Relaxed point defects in As8S9 (P2/c)

Each is one defect in a periodic cell, named by the atoms that it adds and removes. Nearby atoms may have rearranged, and its site needn't be the most stable one. Unless it was free, the lattice is the bulk crystal's, which may come from another functional.

Ru in place of one As atom (As31RuS36, charge -2, atomic moments summing to 0.6 μB), loosely relaxed in r2SCAN+rVV10:
68
Lattice="7.829 0 8.9054 1.9837 9.7436 -8.9626 -1.9837 9.7436 8.9626" pbc="T T T"
S 1.487 10.649 -6.519
As 1.373 12.211 -4.852
S 2.603 6.729 -3.186
As 3.975 10.646 -3.085
S 0.581 4.325 -2.26
S 0.506 9.012 -2.038
As 6.229 10.176 -1.911
S 3.015 11.814 -1.48
As 1.916 15.071 -1.484
As 2.034 5.698 -1.241
As 0.664 17.229 -0.816
As 4.578 13.036 -0.379
As 0.349 7.503 -0.348
S 4 8.148 -0.174
S 5.959 11.317 0.023
As 5.501 6.574 0.448
S 1.605 12.778 1.337
S 1.598 3.336 1.373
S 4.316 5.144 1.725
As 3.374 9.317 1.661
S 6.762 7.875 1.767
S -0.361 5.515 2.212
S -0.391 15.243 2.187
S 4.475 15.299 2.457
S 1.984 7.891 2.661
S 2.155 18.06 2.983
As 5.49 9.185 3.135
As 0.976 13.806 3.23
S 7.208 12.995 3.259
As 2.951 5.93 3.355
Ru 1.084 4.204 3.546
As 3.514 16.583 4.032
As -0.769 12.051 4.057
S 2.619 2.534 4.292
S 2.778 11.118 4.287
S 5.108 18.086 4.58
S 4.799 7.889 4.746
As 4.243 12.724 4.932
As 8.536 7.714 5.056
As 4.428 3.621 5.175
S 0.553 5.802 5.298
As 6.925 5.796 5.742
As 6.698 15.328 5.722
S 5.594 1.831 5.887
As 2.391 9.712 6.009
S 5.712 11.354 5.953
S -1.016 8.585 6.213
S 3.187 13.864 6.565
S 8 13.836 6.8
S 3.557 4.605 7
As 4.585 9.918 7.253
S 1.026 11.043 7.26
S 6.409 16.591 7.573
S 6.318 6.569 7.755
As 2.232 12.65 8.256
S 1.934 8.054 8.881
S 3.93 11.315 8.964
As 7.525 11.876 9.491
As 7.63 2.242 9.58
As 3.485 6.592 9.665
As 5.95 13.844 10.145
As 5.925 4.124 10.29
S 4.845 8.154 10.529
As 1.376 9.544 10.497
S 7.256 10.559 11.287
As 3.623 9.596 11.732
S 5.23 13.034 12.105
As 6.535 7.028 13.491

Ru in place of one As atom (As31RuS36, atomic moments summing to 0.8 μB), loosely relaxed in r2SCAN+rVV10:
68
Lattice="7.829 0 8.9054 1.9837 9.7436 -8.9626 -1.9837 9.7436 8.9626" pbc="T T T"
S 1.546 10.78 -5.521
Ru 1.472 12.516 -4.116
As 4.414 10.05 -3.33
S 2.6 6.64 -3.216
S 2.908 11.526 -2.381
S 0.588 13.963 -2.375
S 0.59 4.218 -2.284
As 6.364 10.089 -1.696
As 2.054 15.5 -1.421
As 1.981 5.663 -1.285
As 4.133 12.979 -1.014
As 0.272 7.467 -0.494
As 0.322 17.23 -0.55
S 3.807 8.209 -0.205
S 5.493 11.441 -0.101
As 5.377 6.73 0.471
S 1.531 13.068 1.166
S 1.469 2.918 1.485
S 6.719 8.233 1.498
As 3.253 9.542 1.535
S -0.365 5.462 2.137
S 4.422 5.523 2.136
S -0.388 10.566 2.112
S 4.494 15.075 2.243
S 2.04 8.147 2.817
As 5.475 9.573 2.806
S 2.13 17.756 2.768
As 0.907 13.865 3.173
As 0.931 4.081 3.47
S 7.37 13.188 3.667
As 3.433 6.68 3.807
As 3.465 16.29 3.849
As -0.607 11.887 3.92
S 3.233 1.648 4.048
S 2.823 11.354 4.302
S 4.968 8.193 4.518
S 4.983 17.827 4.544
As 8.52 7.543 4.93
As 4.608 3.185 4.984
As 4.346 12.862 5.036
S 0.557 6.677 5.581
As 6.824 15.361 5.603
As 6.937 5.618 5.68
As 2.294 9.982 6.022
S 5.738 11.36 5.988
S 5.808 1.712 6.204
S 3.359 4.385 6.458
S 8.247 8.908 6.691
S 3.342 13.976 6.74
As 4.524 9.967 7.267
S 1.061 11.29 7.361
S 6.253 6.473 7.631
S 6.326 16.136 7.689
As 2.4 12.767 8.404
S 1.993 7.967 8.737
S 3.98 11.27 9.035
As 7.512 12.043 9.333
As 3.506 6.444 9.506
As 7.39 1.866 10.155
As 5.779 13.789 10.229
As 1.41 9.346 10.432
As 5.888 3.981 10.506
S 4.845 7.959 10.492
S 7.18 15.24 11.224
As 3.61 9.365 11.729
S 5.269 12.748 12.149
As 6.422 7.534 13.789
S 6.203 8.891 15.572

Ru in place of one As atom (As31RuS36, charge +2, atomic moments summing to 0.8 μB), loosely relaxed in r2SCAN+rVV10:
68
Lattice="7.829 0 8.9054 1.9837 9.7436 -8.9626 -1.9837 9.7436 8.9626" pbc="T T T"
S 1.662 10.495 -6.792
As 1.357 11.872 -5.049
As 0.915 7.733 -3.963
S 2.824 6.789 -3.269
As 4.065 10.395 -2.737
S 0.809 4.292 -2.516
S 3.05 12.491 -2.17
S 0.612 8.963 -2.109
As 2.203 5.671 -1.416
As 1.709 15.385 -1.055
As 5.859 10.421 -0.98
As 0.495 7.403 -0.487
As 0.21 17.533 -0.487
Ru 3.426 13.496 -0.106
S 3.803 8.14 0.019
As -0.086 2.171 0.45
S 4.995 11.925 0.488
As 5.317 6.567 0.687
S 1.741 3.17 1.241
S 1.769 12.571 1.234
S 4.466 14.917 1.607
S 6.736 7.996 1.683
As 3.311 9.464 1.783
S -0.31 15.123 2.011
S -0.458 5.429 2.184
S -0.42 10.463 2.169
S 4.349 5.411 2.369
S 2.081 17.687 2.621
As 5.569 9.418 2.969
S 2.058 8.092 3.069
S 7.31 12.792 3.086
As 1.039 13.736 3.125
As 0.998 4.045 3.162
As 3.358 16.034 3.434
As -0.639 11.934 3.897
As 3.446 6.628 4.047
S 2.917 11.372 4.319
S 4.917 17.426 4.29
S 3.091 1.609 4.482
S 5.022 8.11 4.716
As 4.471 12.865 4.996
As 4.402 3.178 5.464
As 7.144 5.751 5.541
S 0.468 6.279 5.872
As 6.692 15.476 5.906
S 5.844 11.369 5.99
As 2.36 10.048 6.07
S -1.383 8.946 6.609
S 2.56 4.155 6.709
S 3.542 14.053 6.674
S 5.481 1.911 6.884
S 7.969 14.016 7.046
As 4.608 9.999 7.271
S 1.18 11.449 7.365
S 6.478 6.454 7.568
S 6.102 16.669 7.723
As 2.594 12.883 8.369
S 1.882 8.147 8.621
S 4.088 11.315 9.037
As 3.477 6.621 9.073
As 7.558 11.782 9.294
As 5.992 13.716 10.02
As 5.972 3.974 10.105
S 4.807 7.919 10.319
As 1.392 9.387 10.437
As 3.593 9.189 11.715
S 5.334 12.897 12.01
As 6.521 7.341 13.931

Ru in place of one As atom (As31RuS36, charge -3), loosely relaxed in r2SCAN+rVV10:
68
Lattice="7.829 0 8.9054 1.9837 9.7436 -8.9626 -1.9837 9.7436 8.9626" pbc="T T T"
S 1.635 10.73 -5.63
Ru 1.536 12.52 -4.082
As 4.504 10.148 -3.422
S 2.643 6.988 -3.215
S 0.726 4.398 -2.664
S 2.907 11.504 -2.487
S 0.67 13.83 -2.4
As 6.343 10.117 -1.647
As 2.081 5.713 -1.44
As 2.036 15.448 -1.398
As 4.06 12.905 -0.961
As 0.284 17.134 -0.562
As 0.296 7.308 -0.397
S 3.928 8.117 -0.074
S 5.43 11.392 -0.024
As 5.444 6.617 0.647
S 1.452 13.143 1.238
As -0.28 1.897 1.276
S 1.553 3.101 1.411
As 3.267 9.416 1.68
S 6.701 8.1 1.842
S 4.217 5.25 1.955
S -0.427 10.551 2.037
S -0.378 5.513 2.236
S 4.55 15.12 2.218
S 2.186 17.838 2.721
S 1.955 7.989 2.804
As 5.444 9.531 3.065
As 0.808 13.815 3.289
As 0.975 4.12 3.574
As 3 6.146 3.632
S 7.39 13.07 3.716
As 3.484 16.338 3.793
As -0.665 11.778 3.909
S 3.429 1.828 4.062
S 2.823 11.367 4.223
S 5.036 17.843 4.487
S 4.956 8.332 4.859
As 4.308 12.959 5.017
As 8.524 7.934 5.064
As 4.712 3.308 5.196
As 7.004 5.893 5.485
S 0.578 6.686 5.644
As 6.867 15.192 5.58
As 2.319 9.953 5.906
S 5.741 11.525 5.987
S 5.861 1.791 6.41
S 3.33 4.415 6.626
S 3.268 14.027 6.708
S 8.226 8.993 7.017
As 4.591 9.905 7.02
S 1.037 11.232 7.251
S 6.323 6.341 7.578
S 6.328 15.974 7.693
As 2.332 12.726 8.365
S 2.049 8.012 8.716
S 3.938 11.314 8.974
As 7.442 12.128 9.346
As 3.572 6.479 9.472
As 5.681 13.788 10.316
As 1.485 9.427 10.378
S 4.899 8.003 10.45
As 5.936 3.978 10.598
S 7.067 15.217 11.4
As 3.669 9.406 11.7
S 5.196 12.646 12.192
As 6.424 7.439 13.788
S 6.134 8.808 15.564

Sn in place of one As atom (As31S36Sn, charge -1), loosely relaxed in r2SCAN+rVV10:
68
Lattice="7.829 0 8.9054 1.9837 9.7436 -8.9626 -1.9837 9.7436 8.9626" pbc="T T T"
S 1.5 10.537 -6.67
As 1.331 11.963 -4.943
S 2.554 6.575 -3.257
As 4.225 10.07 -2.814
S 0.501 4.233 -2.229
S 0.5 13.997 -2.228
As 6.525 10.017 -1.667
S 3.014 11.376 -1.514
As 1.952 5.672 -1.297
As 1.966 15.426 -1.297
As 0.287 7.535 -0.526
As 0.316 17.302 -0.541
Sn 4.499 13.079 -0.371
S 3.854 8.153 -0.172
S 6.156 11.217 0.174
As 5.316 6.576 0.509
S 1.545 3.125 1.208
S 1.571 12.882 1.242
S 6.758 7.96 1.527
As 3.388 9.526 1.554
S 4.35 5.444 2.208
S -0.488 15.249 2.209
S 4.381 15.209 2.268
S 2.097 8.197 2.842
As 5.623 9.431 2.781
S 2.093 17.862 2.959
As 0.969 4.064 3.163
S 7.253 12.901 3.222
As 0.947 13.821 3.182
As 3.413 6.673 3.866
As -0.695 11.966 3.992
As 3.51 16.42 3.963
S 2.833 11.342 4.301
S 2.772 1.628 4.358
S 5.002 8.128 4.554
S 5.036 17.944 4.612
As 4.353 3.154 4.93
As 8.478 7.496 4.902
As 4.352 12.864 4.989
As 6.855 5.632 5.708
S 0.584 6.561 5.693
As 6.863 15.402 5.713
S 5.726 1.676 5.978
S 5.739 11.385 5.983
As 2.307 10.014 6.052
S 3.498 4.438 6.515
S 8.28 8.921 6.622
S 3.383 14.017 6.674
As 4.549 9.984 7.278
S 1.09 11.378 7.355
S 6.253 16.349 7.65
S 6.24 6.556 7.661
As 2.464 12.839 8.371
S 1.822 8.152 8.852
S 4.008 11.32 9.021
As 7.46 2.168 9.422
As 7.514 11.937 9.404
As 3.34 6.607 9.508
As 5.843 4.04 10.201
As 5.882 13.822 10.171
S 4.737 8.067 10.503
As 1.293 9.496 10.607
S 7.318 5.478 11.121
S 7.328 10.552 11.162
As 3.554 9.476 11.795
S 5.264 12.928 12.127
As 6.522 7.506 13.848
S 6.332 8.94 15.566

Sn in place of one As atom (As31S36Sn, charge +1), loosely relaxed in r2SCAN+rVV10:
68
Lattice="7.829 0 8.9054 1.9837 9.7436 -8.9626 -1.9837 9.7436 8.9626" pbc="T T T"
S 1.45 10.581 -5.644
Sn 1.584 12.737 -4.361
S 2.471 6.263 -3.243
As 4.252 9.946 -3.131
S 2.872 11.444 -2.059
As 6.32 10.023 -1.647
As 1.97 15.44 -1.354
As 1.843 5.632 -1.18
As 4.189 12.96 -0.888
As 0.324 7.66 -0.595
As 0.411 17.381 -0.639
S 3.836 8.158 -0.154
S 5.585 11.426 -0.026
As 5.494 6.784 0.542
S 1.575 12.74 1.151
S 1.628 2.782 1.377
S 6.757 8.388 1.508
As 3.232 9.493 1.568
S -0.214 5.518 1.914
S -0.396 15.22 1.986
S 4.398 15.091 2.217
S 4.651 5.584 2.258
S -0.494 10.556 2.47
As 5.459 9.692 2.797
S 2.069 17.747 2.819
S 2.125 8.086 2.927
As 1.362 4.343 2.954
As 1.048 13.857 3.031
S 7.241 13.414 3.454
As 3.63 6.737 3.927
As 3.4 16.266 3.875
As -0.589 12.131 4.069
S 2.958 1.531 4.166
S 2.83 11.37 4.364
S 5.082 8.329 4.56
S 4.923 17.797 4.587
As 8.442 7.223 4.843
As 4.464 3.036 4.93
As 4.33 12.896 5.08
S 0.553 6.416 5.569
As 6.745 15.507 5.665
As 6.741 5.557 5.889
S 5.753 11.432 6.037
S 5.714 1.579 6.107
As 2.322 9.995 6.086
S 3.299 4.285 6.436
S 8.355 8.833 6.411
S -1.394 8.931 6.499
S 8.19 13.999 6.729
S 3.37 14.021 6.794
S 8.121 4.183 6.997
As 4.557 10.018 7.318
S 1.098 11.332 7.407
S 6.197 6.741 7.716
S 6.306 16.44 7.656
As 2.432 12.81 8.458
S 1.951 7.991 8.758
S 3.985 11.289 9.099
As 3.449 6.471 9.523
As 7.469 11.773 9.498
As 5.901 13.753 10.149
As 7.461 1.72 10.223
As 6.023 3.938 10.379
As 1.355 9.333 10.484
S 4.784 7.968 10.552
As 3.546 9.365 11.788
S 5.351 13.064 12.211
As 6.52 7.451 13.73

Sn in place of one As atom (As31S36Sn, atomic moments summing to 0.6 μB), relaxed in r2SCAN+rVV10:
68
Lattice="7.829 0 8.9054 1.9837 9.7436 -8.9626 -1.9837 9.7436 8.9626" pbc="T T T"
S 1.539 10.478 -6.803
As 1.126 11.629 -4.93
S 2.581 6.647 -3.254
As 4.309 10.027 -2.897
S 0.613 14.02 -2.438
S 0.622 4.212 -2.289
As 6.537 10.027 -1.653
S 3.097 11.409 -1.61
As 2.027 15.419 -1.382
As 2.044 5.651 -1.313
As 4.473 12.88 -0.596
As 0.326 17.194 -0.508
As 0.336 7.42 -0.428
S 3.87 8.183 -0.138
S 6.001 11.363 0.083
As 5.385 6.628 0.492
S 1.567 13.012 1.169
S 1.61 3.369 1.267
S 6.772 8.052 1.537
As 3.371 9.506 1.627
S 4.43 5.437 2.168
S -0.422 10.594 2.173
S 4.494 15.216 2.273
S 2.103 8.116 2.858
As 5.594 9.398 2.894
S 2.08 17.823 2.923
S 7.101 12.65 3.244
As 0.963 13.878 3.15
Sn 0.854 4.064 3.591
As 3.44 6.582 3.832
As -0.61 11.963 3.948
As 3.499 16.384 3.935
S 2.884 1.606 4.314
S 2.822 11.355 4.322
S 4.977 8.059 4.604
S 5 17.942 4.59
As 4.416 3.124 5.007
As 8.473 7.55 4.983
As 4.354 12.862 5.03
As 6.934 15.452 5.596
As 6.919 5.602 5.747
S 0.622 6.73 5.679
S 5.79 1.655 6.024
S 5.719 11.357 6.027
As 2.247 10.036 6.066
S 3.41 4.303 6.658
S 3.384 14.025 6.696
S 8.26 8.887 6.777
As 4.482 9.991 7.305
S 1.066 11.399 7.395
S 6.297 16.225 7.608
S 6.305 6.42 7.743
As 2.448 12.859 8.402
S 1.838 8.12 8.837
S 3.982 11.332 9.053
As 7.52 12.026 9.355
As 7.611 2.368 9.492
As 3.412 6.646 9.525
As 5.84 13.833 10.212
As 5.797 4.075 10.387
S 4.741 8.173 10.507
As 1.265 9.467 10.559
S 7.279 15.274 11.162
S 7.046 5.61 11.361
As 3.502 9.534 11.785
S 5.291 12.871 12.16
As 6.52 7.658 13.874
S 6.32 8.958 15.698

P in place of one S atom (As32PS35, charge -1), relaxed in r2SCAN+rVV10:
68
Lattice="7.829 0 8.9054 1.9837 9.7436 -8.9626 -1.9837 9.7436 8.9626" pbc="T T T"
S 1.494 10.521 -6.753
As 1.378 11.906 -4.977
S 2.556 6.571 -3.228
As 4.24 10.047 -2.984
S 0.546 13.991 -2.216
As 6.482 10.015 -1.758
S 3.064 11.416 -1.604
As 1.947 5.652 -1.278
As 2.001 15.441 -1.287
As 4.455 12.886 -0.636
As 0.298 7.512 -0.472
As 0.351 17.306 -0.523
S 3.812 8.146 -0.137
S 5.978 11.337 0.018
As 5.345 6.63 0.517
S 1.536 3.151 1.167
S 1.588 12.902 1.254
S 6.732 8.095 1.513
As 3.292 9.474 1.604
S 4.459 5.456 2.233
S -0.488 15.249 2.223
S 4.425 15.223 2.236
S -0.491 5.47 2.253
S -0.478 10.558 2.27
As 5.544 9.481 2.812
S 2.1 8.086 2.918
S 2.073 17.85 2.946
As 1.016 3.974 3.202
S 7.274 12.865 3.248
As 0.961 13.834 3.195
As 3.494 6.617 3.917
As 3.483 16.385 3.923
As -0.685 11.981 3.997
P 2.736 1.602 4.154
S 2.819 11.324 4.339
S 5.014 8.159 4.576
S 5.022 17.885 4.608
As 4.291 3.098 4.9
As 8.498 7.531 4.944
As 4.359 12.837 5.009
As 6.857 5.665 5.723
S 0.608 6.575 5.7
As 6.899 15.384 5.731
S 5.717 1.665 5.939
S 5.739 11.364 6.021
As 2.268 10.005 6.097
S 3.388 4.301 6.63
S 8.313 4.239 6.672
S 8.304 8.925 6.692
S 3.4 14.03 6.672
As 4.506 10.002 7.323
S 1.083 11.407 7.385
S 6.245 6.567 7.685
S 6.292 16.334 7.672
As 2.468 12.874 8.38
S 1.815 8.2 8.87
S 3.991 11.35 9.062
As 7.456 2.208 9.386
As 7.539 11.946 9.417
As 3.333 6.674 9.478
As 5.887 13.819 10.181
As 5.844 4.074 10.254
S 4.741 8.103 10.51
As 1.299 9.588 10.726
As 3.56 9.499 11.843
S 5.264 12.93 12.14
As 6.539 7.499 13.853
S 6.341 8.935 15.572

P in place of one S atom (As32PS35, charge +1), loosely relaxed in r2SCAN+rVV10:
68
Lattice="7.829 0 8.9054 1.9837 9.7436 -8.9626 -1.9837 9.7436 8.9626" pbc="T T T"
As 1.161 11.877 -4.932
P 4.422 10.966 -3.746
S 2.479 6.397 -3.235
As 5.425 9.053 -2.788
S 0.559 8.963 -2.39
S 3.248 11.556 -2.118
As 7.302 10.069 -1.496
As 1.86 15.327 -1.319
As 1.882 5.722 -1.171
As 4.544 12.746 -0.675
As 0.33 17.322 -0.644
As 0.372 7.74 -0.519
S 3.755 8.213 -0.11
S 6.089 11.269 0.024
As 5.249 6.624 0.51
S 1.536 12.808 1.137
S 1.667 2.847 1.405
S 6.694 8.026 1.497
As 3.284 9.547 1.641
S -0.385 15.359 1.969
S -0.281 5.347 2.193
S 4.303 5.477 2.211
S 9.188 10.419 2.275
S 4.585 15.272 2.314
As 5.551 9.444 2.818
S 2.053 8.185 2.938
S 1.99 17.774 2.895
As 1.041 13.97 2.998
S 7.232 12.956 3.105
As 0.994 3.857 3.286
As 3.419 6.671 3.908
As 3.427 16.372 3.894
As -0.641 12.297 4.067
S 2.771 11.399 4.327
S 4.923 18.114 4.489
S 4.987 8.158 4.581
As 8.443 7.389 4.915
As 4.178 2.899 5.041
As 4.318 12.886 5.017
As 6.802 15.414 5.647
S 0.566 6.365 5.659
S 5.942 1.757 5.839
As 6.746 5.709 5.927
S 5.682 11.396 6.026
As 2.216 10.054 6.052
S -1.374 8.886 6.51
S 3.55 4.255 6.713
S 8.148 13.959 6.679
S 3.368 14.071 6.685
S 8.154 4.298 6.978
As 4.446 10.033 7.303
S 1.018 11.425 7.369
S 6.214 16.461 7.547
S 6.242 6.844 7.803
As 2.377 12.919 8.359
S 1.823 8.021 8.749
S 3.922 11.397 9.054
As 7.584 2.02 9.49
As 7.397 11.892 9.507
As 3.461 6.711 9.558
As 6.03 4.006 10.118
As 5.882 13.919 10.152
As 1.036 9.37 10.366
S 4.649 8.352 10.594
S 7.242 10.691 11.402
As 3.265 9.8 11.541
S 5.306 13.264 12.218
As 6.587 7.392 13.74

P in place of one S atom (As32PS35, atomic moments summing to 0.5 μB), relaxed in r2SCAN+rVV10:
68
Lattice="7.829 0 8.9054 1.9837 9.7436 -8.9626 -1.9837 9.7436 8.9626" pbc="T T T"
S 1.501 10.652 -6.688
As 1.371 12.063 -4.942
S 2.586 6.619 -3.306
As 4.256 9.987 -2.888
S 0.567 4.233 -2.318
As 6.506 9.981 -1.682
S 3.082 11.382 -1.579
As 2.021 5.658 -1.363
As 1.934 15.417 -1.246
As 4.474 12.844 -0.585
As 0.36 7.488 -0.513
As 0.339 17.348 -0.522
S 3.847 8.129 -0.115
S 5.991 11.303 0.07
As 5.391 6.62 0.552
S 1.517 3.29 1.184
S 1.581 12.852 1.252
S 6.765 8.108 1.54
As 3.312 9.473 1.621
S -0.488 15.215 2.207
S 4.402 15.194 2.198
S 4.481 5.456 2.259
S -0.488 10.516 2.284
As 5.56 9.489 2.83
S 2.121 8.089 2.933
S 2.071 17.849 2.892
As 0.997 4.151 3.197
As 0.959 13.802 3.187
S 7.305 13.057 3.254
As 3.522 6.63 3.936
As 3.459 16.365 3.881
As -0.682 11.95 4.004
S 2.815 1.556 4.321
S 2.811 11.306 4.33
S 5.044 8.167 4.594
S 4.995 17.877 4.559
As 8.499 7.548 4.894
As 4.337 3.088 4.987
As 4.338 12.835 4.989
As 6.901 5.648 5.685
S 0.545 6.476 5.706
As 6.811 15.374 5.809
S 5.733 1.62 5.983
S 5.743 11.374 5.985
As 2.289 9.98 6.086
S 3.402 4.269 6.671
S 8.314 8.922 6.662
S 3.391 14.006 6.676
S 8.261 13.978 6.807
As 4.543 9.989 7.287
S 1.096 11.363 7.392
S 6.306 6.518 7.668
S 6.251 16.405 7.72
As 2.48 12.836 8.384
S 1.822 8.158 8.811
S 4.021 11.319 9.038
As 7.456 2.279 9.404
As 7.524 11.897 9.425
As 3.347 6.623 9.463
As 5.835 4.126 10.182
As 5.884 13.781 10.178
S 4.734 8.084 10.468
As 1.306 9.485 10.569
P 7.33 5.612 11.122
As 3.554 9.47 11.781
S 5.262 12.893 12.141
As 6.484 7.42 13.852
S 6.353 8.915 15.53
